Relaxed structures from a DFT study of interstitial Cl at the Frank partial of interstitial type in Si (Fd-3m)

They can include metastable forms and reference structures, such as a clean host or a free molecule. Learned potentials proposed many of the starting structures, and made any amorphous part.

The defect in the dipole's cell (ClSi624, charge -1), relaxed in r2SCAN:
625
Lattice="20.0514 -20.3168 -0.0005 20.2121 20.3168 -0.0013 0 0 15.3992" pbc="T T T"
Si 25.347 -12.405 0.021
Si 18.632 -9.757 0.019
Si 14.103 -9.138 0.005
Si 20.884 -9.017 0.04
Si 14.134 -6.747 0.045
Si 18.812 9.022 0.039
Si 25.585 9.231 0.023
Si 21.061 9.774 0.019
Si 14.349 12.387 0.025
Si 25.365 -10.065 0.061
Si 27.653 -9.545 0.106
Si 27.656 -7.168 0.126
Si 20.913 -6.667 0.08
Si 23.193 -5.988 0.101
Si 16.366 -5.886 0.068
Si 23.236 -3.613 0.143
Si 16.386 -3.508 0.119
Si 11.811 -2.793 0.122
Si 18.661 -2.736 0.13
Si 21.034 2.748 0.128
Si 27.9 2.832 0.091
Si 23.306 3.531 0.12
Si 16.457 3.606 0.141
Si 23.331 5.917 0.067
Si 16.504 5.981 0.1
Si 9.777 6.553 0.133
Si 18.782 6.671 0.079
Si 25.536 6.856 0.082
Si 12.045 7.13 0.121
Si 12.047 9.507 0.107
Si 14.331 10.045 0.061
Si 29.933 -6.627 0.152
Si 29.96 -4.254 0.224
Si 25.522 -2.913 0.171
Si 18.714 -0.365 0.193
Si 20.986 0.376 0.195
Si 14.172 2.897 0.168
Si 9.756 4.16 0.177
Si 25.512 -0.492 0.286
Si 14.184 0.481 0.282
Si 11.924 -0.286 0.426
Si 27.766 0.271 0.426
Si 8.302 -1.329 1.472
Si 31.368 1.345 1.472
Si 6.015 -1.129 1.594
Si 33.658 1.146 1.603
Si 35.844 -1.948 1.742
Si 33.734 -1.117 1.663
Si 5.949 1.131 1.652
Si 3.837 1.956 1.738
Si 37.801 1.984 1.735
Si 22.087 18.357 1.731
Si 19.736 -19.143 1.752
Si 17.535 -15.989 1.833
Si 6.404 -4.754 1.843
Si 8.522 -3.621 1.844
Si 31.161 3.649 1.832
Si 33.275 4.792 1.833
Si 22.139 16.017 1.833
Si 19.938 19.163 1.752
Si 24.108 -16.062 1.869
Si 19.734 -15.202 1.852
Si 26.436 -13.258 1.945
Si 13.051 -13.194 1.867
Si 19.736 -12.871 1.897
Si 15.237 -12.219 1.887
Si 21.974 -12.149 1.919
Si 15.254 -9.858 1.926
Si 10.801 -9.547 1.892
Si 17.485 -9.013 1.947
Si 10.874 -7.177 1.887
Si 33.34 -4.744 1.901
Si 35.633 -4.25 1.87
Si 6.354 4.736 1.898
Si 28.824 7.225 1.883
Si 22.21 9.036 1.947
Si 28.9 9.597 1.889
Si 24.43 9.915 1.942
Si 17.719 12.152 1.92
Si 24.448 12.269 1.895
Si 19.952 12.886 1.896
Si 13.261 13.246 1.948
Si 26.636 13.239 1.872
Si 19.947 15.218 1.853
Si 28.742 -10.457 2.034
Si 21.999 -9.814 1.961
Si 24.277 -9.194 1.986
Si 24.303 -6.832 2.023
Si 17.511 -6.651 1.988
Si 26.586 -6.221 2.048
Si 12.98 -6.003 1.972
Si 19.774 -5.885 2.008
Si 12.981 -3.575 2.036
Si 24.467 2.734 2.043
Si 26.716 3.599 2.019
Si 19.924 5.894 2.008
Si 26.722 6.041 1.963
Si 13.114 6.199 2.048
Si 22.184 6.67 1.99
Si 15.394 6.823 2.022
Si 8.691 7.484 2.043
Si 15.421 9.184 1.987
Si 17.695 9.817 1.96
Si 10.963 10.413 2.04
Si 31.016 -7.533 2.059
Si 26.624 -3.813 2.086
Si 19.81 -3.522 2.05
Si 28.902 -3.174 2.142
Si 22.096 -2.798 2.07
Si 15.235 -2.722 2.051
Si 22.123 -0.422 2.125
Si 17.578 0.426 2.126
Si 17.602 2.801 2.068
Si 10.793 3.155 2.136
Si 19.888 3.53 2.051
Si 13.074 3.796 2.083
Si 15.314 -0.332 2.179
Si 24.384 0.34 2.179
Si 28.812 -0.726 2.439
Si 10.883 0.722 2.427
Si 8.829 -0.059 3.334
Si 30.857 0.076 3.344
Si 5.038 -1.917 3.542
Si 32.531 -1.59 3.58
Si 2.882 -1.153 3.646
Si 36.788 1.174 3.647
Si 7.15 1.599 3.571
Si 34.631 1.944 3.553
Si 20.749 -18.34 3.682
Si 36.837 -1.141 3.667
Si 2.836 1.158 3.664
Si 18.925 18.357 3.68
Si 20.814 -15.998 3.773
Si 23.034 -15.265 3.796
Si 16.44 -15.221 3.765
Si 23.067 -12.952 3.841
Si 16.405 -12.897 3.807
Si 18.623 -12.097 3.825
Si 11.947 -10.212 3.815
Si 7.602 -7.697 3.794
Si 9.723 -6.522 3.8
Si 5.195 -4.204 3.755
Si 9.75 -4.138 3.789
Si 32.252 -3.88 3.82
Si 7.441 3.881 3.82
Si 29.936 4.177 3.78
Si 34.48 4.237 3.751
Si 29.973 6.565 3.797
Si 32.093 7.742 3.793
Si 25.602 9.178 3.85
Si 27.753 10.257 3.812
Si 21.066 12.117 3.825
Si 23.272 12.944 3.806
Si 16.627 12.955 3.841
Si 16.654 15.269 3.797
Si 23.235 15.261 3.765
Si 18.868 16.014 3.773
Si 25.349 -12.4 3.87
Si 25.368 -10.058 3.908
Si 18.634 -9.756 3.867
Si 14.099 -9.142 3.852
Si 20.885 -9.015 3.889
Si 14.133 -6.751 3.892
Si 20.915 -6.664 3.929
Si 23.196 -5.982 3.95
Si 16.365 -5.887 3.917
Si 23.339 5.904 3.914
Si 16.503 5.979 3.949
Si 18.78 6.67 3.927
Si 25.569 6.78 3.887
Si 18.809 9.021 3.888
Si 21.057 9.774 3.866
Si 14.331 10.047 3.909
Si 14.349 12.391 3.872
Si 27.656 -9.535 3.953
Si 27.656 -7.154 3.969
Si 29.922 -6.576 3.983
Si 29.941 -4.176 4.031
Si 23.241 -3.607 3.991
Si 16.386 -3.509 3.968
Si 25.527 -2.901 4.019
Si 11.811 -2.794 3.97
Si 18.661 -2.737 3.979
Si 18.715 -0.366 4.043
Si 20.987 0.372 4.043
Si 21.042 2.744 3.977
Si 27.883 2.818 3.965
Si 14.171 2.896 4.018
Si 23.317 3.523 3.965
Si 16.457 3.605 3.989
Si 9.756 4.159 4.027
Si 9.778 6.552 3.982
Si 12.046 7.125 3.97
Si 12.05 9.499 3.955
Si 25.514 -0.48 4.132
Si 14.184 0.481 4.132
Si 11.925 -0.287 4.276
Si 27.767 0.297 4.286
Si 8.303 -1.329 5.319
Si 31.373 1.357 5.334
Si 6.016 -1.129 5.446
Si 33.723 -1.115 5.514
Si 5.951 1.131 5.502
Si 33.66 1.149 5.459
Si 19.73 -19.142 5.601
Si 35.835 -1.946 5.591
Si 3.84 1.956 5.588
Si 37.792 1.985 5.584
Si 22.088 18.358 5.58
Si 19.94 19.163 5.598
Si 24.107 -16.061 5.718
Si 17.537 -15.989 5.684
Si 19.736 -15.202 5.703
Si 13.053 -13.19 5.713
Si 19.736 -12.871 5.745
Si 15.238 -12.217 5.735
Si 10.801 -9.545 5.736
Si 10.874 -7.175 5.733
Si 6.405 -4.754 5.684
Si 33.341 -4.741 5.745
Si 35.634 -4.249 5.717
Si 8.522 -3.621 5.688
Si 31.163 3.659 5.681
Si 6.354 4.736 5.747
Si 33.278 4.797 5.685
Si 28.822 7.228 5.729
Si 28.901 9.6 5.734
Si 24.448 12.269 5.723
Si 19.952 12.886 5.746
Si 26.636 13.238 5.705
Si 19.946 15.218 5.703
Si 22.138 16.018 5.686
Si 26.436 -13.258 5.793
Si 21.974 -12.149 5.768
Si 15.254 -9.857 5.773
Si 21.999 -9.814 5.81
Si 24.278 -9.194 5.835
Si 17.486 -9.013 5.795
Si 17.512 -6.651 5.837
Si 12.98 -6.002 5.819
Si 26.722 6.041 5.818
Si 22.183 6.67 5.829
Si 22.209 9.035 5.79
Si 15.421 9.184 5.835
Si 17.695 9.817 5.81
Si 24.429 9.916 5.751
Si 17.719 12.153 5.769
Si 13.261 13.248 5.794
Si 28.741 -10.456 5.879
Si 31.013 -7.529 5.879
Si 24.303 -6.832 5.87
Si 26.586 -6.221 5.896
Si 19.774 -5.885 5.857
Si 26.625 -3.814 5.93
Si 12.981 -3.574 5.884
Si 19.811 -3.522 5.899
Si 22.098 -2.798 5.918
Si 15.235 -2.722 5.9
Si 24.467 2.733 5.9
Si 17.601 2.8 5.916
Si 19.886 3.53 5.894
Si 26.715 3.599 5.889
Si 13.074 3.796 5.934
Si 19.923 5.894 5.853
Si 13.114 6.198 5.899
Si 15.394 6.822 5.871
Si 8.691 7.485 5.891
Si 10.961 10.416 5.875
Si 28.903 -3.169 5.99
Si 22.124 -0.422 5.976
Si 15.314 -0.332 6.029
Si 24.386 0.338 6.028
Si 17.578 0.426 5.975
Si 10.793 3.154 5.986
Si 28.807 -0.721 6.297
Si 10.883 0.721 6.276
Si 8.829 -0.062 7.184
Si 30.852 0.086 7.203
Si 5.038 -1.922 7.392
Si 32.521 -1.592 7.435
Si 7.152 1.599 7.421
Si 34.626 1.945 7.412
Si 20.749 -18.342 7.528
Si 2.883 -1.155 7.496
Si 36.844 -1.141 7.509
Si 2.837 1.157 7.511
Si 36.785 1.174 7.5
Si 18.93 18.357 7.526
Si 20.815 -16 7.623
Si 23.034 -15.267 7.645
Si 16.44 -15.221 7.616
Si 7.596 -7.678 7.635
Si 9.722 -6.514 7.644
Si 5.199 -4.211 7.603
Si 9.748 -4.133 7.636
Si 29.943 4.195 7.627
Si 34.48 4.239 7.603
Si 29.982 6.584 7.642
Si 32.102 7.754 7.639
Si 27.746 10.284 7.645
Si 23.24 15.25 7.612
Si 16.652 15.269 7.646
Si 18.867 16.013 7.623
Si 23.065 -12.955 7.69
Si 16.407 -12.897 7.654
Si 25.347 -12.405 7.719
Si 18.624 -12.098 7.674
Si 11.95 -10.202 7.66
Si 18.632 -9.757 7.716
Si 14.103 -9.137 7.699
Si 20.884 -9.017 7.738
Si 14.134 -6.747 7.739
Si 32.26 -3.887 7.667
Si 7.441 3.882 7.669
Si 25.532 6.86 7.686
Si 18.812 9.022 7.737
Si 25.584 9.234 7.674
Si 21.061 9.774 7.712
Si 21.069 12.116 7.673
Si 14.349 12.387 7.717
Si 23.281 12.929 7.651
Si 16.626 12.955 7.69
Si 25.365 -10.065 7.756
Si 27.652 -9.545 7.801
Si 27.654 -7.168 7.813
Si 20.913 -6.667 7.778
Si 29.928 -6.62 7.813
Si 23.193 -5.989 7.799
Si 16.366 -5.885 7.765
Si 29.959 -4.245 7.834
Si 23.237 -3.615 7.839
Si 16.386 -3.508 7.817
Si 11.811 -2.792 7.817
Si 18.661 -2.736 7.827
Si 21.033 2.747 7.824
Si 27.9 2.83 7.836
Si 23.303 3.529 7.807
Si 16.457 3.606 7.838
Si 23.33 5.916 7.759
Si 16.504 5.98 7.798
Si 9.777 6.554 7.831
Si 18.782 6.671 7.775
Si 12.044 7.131 7.819
Si 12.046 9.509 7.8
Si 14.33 10.046 7.756
Si 25.525 -2.919 7.866
Si 18.714 -0.366 7.893
Si 20.986 0.374 7.891
Si 14.172 2.896 7.867
Si 9.756 4.16 7.876
Si 25.513 -0.5 7.976
Si 14.184 0.481 7.981
Si 11.925 -0.286 8.125
Si 27.763 0.254 8.171
Si 8.302 -1.331 9.171
Si 31.352 1.347 9.213
Si 6.015 -1.132 9.295
Si 33.645 1.144 9.314
Si 19.736 -19.145 9.449
Si 35.852 -1.949 9.433
Si 33.743 -1.121 9.352
Si 5.95 1.129 9.351
Si 3.838 1.956 9.437
Si 37.8 1.982 9.432
Si 22.088 18.353 9.429
Si 19.94 19.16 9.448
Si 17.538 -15.992 9.534
Si 6.405 -4.758 9.538
Si 8.522 -3.624 9.539
Si 31.151 3.673 9.534
Si 33.279 4.8 9.539
Si 22.142 16.012 9.533
Si 24.108 -16.062 9.568
Si 19.736 -15.205 9.552
Si 26.436 -13.258 9.644
Si 13.058 -13.183 9.559
Si 19.733 -12.874 9.596
Si 15.244 -12.215 9.583
Si 21.971 -12.154 9.618
Si 15.255 -9.855 9.621
Si 10.807 -9.529 9.58
Si 17.487 -9.012 9.644
Si 10.871 -7.162 9.58
Si 33.342 -4.754 9.592
Si 35.633 -4.251 9.568
Si 26.622 3.794 9.603
Si 6.354 4.735 9.598
Si 26.679 6.188 9.61
Si 28.83 7.284 9.56
Si 22.21 9.041 9.641
Si 28.894 9.644 9.57
Si 24.436 9.908 9.614
Si 17.719 12.152 9.617
Si 24.451 12.264 9.582
Si 19.954 12.885 9.595
Si 13.263 13.238 9.641
Si 26.639 13.234 9.561
Si 19.948 15.217 9.551
Si 28.741 -10.457 9.73
Si 21.994 -9.821 9.66
Si 24.273 -9.206 9.684
Si 31.013 -7.527 9.736
Si 24.294 -6.848 9.719
Si 17.511 -6.649 9.686
Si 26.579 -6.249 9.743
Si 12.983 -5.999 9.667
Si 19.773 -5.886 9.706
Si 12.98 -3.571 9.733
Si 19.809 -3.522 9.748
Si 15.236 -2.721 9.75
Si 24.447 2.757 9.749
Si 19.884 3.533 9.744
Si 19.923 5.897 9.704
Si 13.114 6.202 9.747
Si 22.182 6.677 9.68
Si 15.394 6.823 9.72
Si 8.691 7.484 9.741
Si 15.421 9.185 9.684
Si 17.696 9.817 9.659
Si 10.961 10.418 9.73
Si 26.623 -3.851 9.77
Si 28.938 -3.321 9.795
Si 22.097 -2.8 9.766
Si 22.122 -0.418 9.826
Si 17.577 0.427 9.825
Si 17.6 2.802 9.766
Si 10.793 3.155 9.836
Si 13.074 3.798 9.783
Si 15.314 -0.331 9.879
Si 24.391 0.341 9.859
Si 28.883 -0.952 10.079
Si 10.882 0.722 10.126
Si 8.828 -0.062 11.033
Si 30.889 -0.016 11.043
Si 5.038 -1.923 11.242
Si 32.574 -1.637 11.277
Si 2.882 -1.157 11.345
Si 36.794 1.171 11.345
Si 7.151 1.598 11.271
Si 34.637 1.941 11.253
Si 20.75 -18.343 11.378
Si 36.841 -1.144 11.362
Si 2.838 1.156 11.361
Si 18.929 18.356 11.378
Si 20.815 -16.001 11.473
Si 23.034 -15.267 11.496
Si 16.441 -15.223 11.465
Si 23.064 -12.955 11.54
Si 16.403 -12.9 11.507
Si 18.62 -12.103 11.525
Si 11.96 -10.156 11.515
Si 7.597 -7.684 11.494
Si 9.724 -6.518 11.5
Si 5.199 -4.211 11.454
Si 9.747 -4.135 11.489
Si 32.266 -3.916 11.522
Si 7.441 3.881 11.519
Si 34.483 4.234 11.451
Si 30.021 4.438 11.473
Si 30.017 6.759 11.498
Si 32.151 7.818 11.492
Si 25.591 9.218 11.549
Si 27.754 10.273 11.513
Si 21.068 12.117 11.524
Si 23.281 12.93 11.505
Si 16.627 12.953 11.54
Si 16.654 15.267 11.495
Si 23.24 15.25 11.464
Si 18.869 16.012 11.473
Si 25.347 -12.405 11.57
Si 25.364 -10.065 11.608
Si 18.626 -9.763 11.567
Si 14.117 -9.121 11.552
Si 20.876 -9.028 11.588
Si 14.137 -6.736 11.592
Si 20.9 -6.681 11.628
Si 23.178 -6.019 11.649
Si 16.37 -5.881 11.616
Si 27.76 3.69 11.626
Si 23.327 5.926 11.612
Si 16.503 5.981 11.649
Si 18.782 6.672 11.627
Si 25.544 6.835 11.583
Si 18.812 9.023 11.587
Si 21.061 9.775 11.565
Si 14.331 10.046 11.608
Si 14.349 12.388 11.57
Si 27.653 -9.547 11.653
Si 27.655 -7.17 11.668
Si 29.93 -6.618 11.685
Si 29.96 -4.239 11.734
Si 23.204 -3.654 11.69
Si 16.388 -3.505 11.668
Si 25.491 -3.002 11.714
Si 11.811 -2.794 11.669
Si 18.663 -2.734 11.678
Si 18.715 -0.364 11.743
Si 20.987 0.379 11.742
Cl 28.441 1.604 11.688
Si 21.03 2.751 11.675
Si 14.171 2.898 11.717
Si 23.296 3.545 11.661
Si 16.456 3.607 11.689
Si 9.756 4.16 11.726
Si 9.777 6.553 11.682
Si 12.045 7.13 11.669
Si 12.047 9.507 11.652
Si 25.401 -0.593 11.83
Si 14.183 0.481 11.831
Si 27.714 -0.491 12.044
Si 11.924 -0.286 11.975
Si 8.302 -1.33 13.021
Si 31.398 1.327 13.002
Si 6.014 -1.132 13.145
Si 33.747 -1.13 13.214
Si 5.95 1.129 13.201
Si 33.679 1.134 13.162
Si 19.735 -19.145 13.299
Si 35.855 -1.955 13.293
Si 3.838 1.956 13.287
Si 37.799 1.982 13.281
Si 22.088 18.353 13.28
Si 19.939 19.16 13.299
Si 24.108 -16.062 13.418
Si 17.538 -15.992 13.384
Si 19.736 -15.205 13.403
Si 13.055 -13.189 13.419
Si 19.733 -12.874 13.446
Si 15.242 -12.219 13.438
Si 10.807 -9.53 13.447
Si 10.871 -7.163 13.44
Si 6.405 -4.757 13.39
Si 35.637 -4.256 13.42
Si 8.522 -3.623 13.392
Si 31.143 3.648 13.361
Si 6.354 4.735 13.447
Si 33.268 4.792 13.376
Si 24.451 12.264 13.437
Si 19.954 12.885 13.446
Si 26.638 13.234 13.416
Si 19.947 15.217 13.403
Si 22.142 16.012 13.384
Si 26.436 -13.259 13.494
Si 21.971 -12.155 13.469
Si 15.254 -9.857 13.476
Si 21.993 -9.822 13.511
Si 24.272 -9.208 13.537
Si 17.486 -9.013 13.497
Si 17.51 -6.65 13.539
Si 12.983 -5.999 13.523
Si 33.346 -4.756 13.454
Si 22.183 6.677 13.538
Si 28.828 7.281 13.453
Si 22.21 9.04 13.495
Si 15.421 9.185 13.536
Si 28.894 9.642 13.453
Si 17.696 9.817 13.51
Si 24.435 9.908 13.478
Si 17.719 12.153 13.469
Si 13.264 13.237 13.498
Si 28.741 -10.457 13.582
Si 31.015 -7.532 13.598
Si 24.293 -6.85 13.574
Si 26.577 -6.254 13.6
Si 19.773 -5.886 13.558
Si 26.608 -3.857 13.647
Si 12.98 -3.572 13.586
Si 19.809 -3.521 13.6
Si 22.097 -2.799 13.62
Si 15.236 -2.721 13.601
Si 17.6 2.802 13.617
Si 24.446 2.758 13.587
Si 19.885 3.533 13.599
Si 13.074 3.798 13.633
Si 19.923 5.897 13.555
Si 13.114 6.202 13.598
Si 26.68 6.176 13.557
Si 15.395 6.824 13.571
Si 8.691 7.484 13.592
Si 10.962 10.414 13.584
Si 28.915 -3.322 13.735
Si 22.122 -0.416 13.675
Si 15.313 -0.33 13.729
Si 24.39 0.347 13.741
Si 17.577 0.428 13.675
Si 10.794 3.155 13.686
Si 26.634 3.772 13.67
Si 10.883 0.722 13.976
Si 28.843 -0.949 14.114
Si 8.829 -0.061 14.884
Si 30.868 0.056 14.872
Si 5.037 -1.922 15.092
Si 32.542 -1.605 15.131
Si 7.151 1.599 15.121
Si 34.643 1.944 15.105
Si 20.749 -18.343 15.229
Si 2.881 -1.155 15.195
Si 36.844 -1.142 15.217
Si 2.837 1.157 15.211
Si 36.798 1.173 15.199
Si 18.93 18.356 15.23
Si 20.815 -16.001 15.323
Si 23.034 -15.267 15.346
Si 16.437 -15.222 15.312
Si 5.199 -4.211 15.306
Si 9.747 -4.133 15.342
Si 29.95 4.185 15.324
Si 34.475 4.238 15.294
Si 29.981 6.577 15.348
Si 32.101 7.75 15.345
Si 16.655 15.267 15.349
Si 23.24 15.25 15.316
Si 18.869 16.013 15.324
Si 23.065 -12.955 15.391
Si 16.407 -12.898 15.359
Si 18.623 -12.098 15.376
Si 11.95 -10.204 15.369
Si 7.596 -7.679 15.353
Si 9.722 -6.515 15.356
Si 32.256 -3.894 15.371
Si 7.441 3.881 15.369
Si 27.746 10.283 15.379
Si 21.068 12.116 15.376
Si 23.281 12.929 15.36
Si 16.627 12.953 15.392
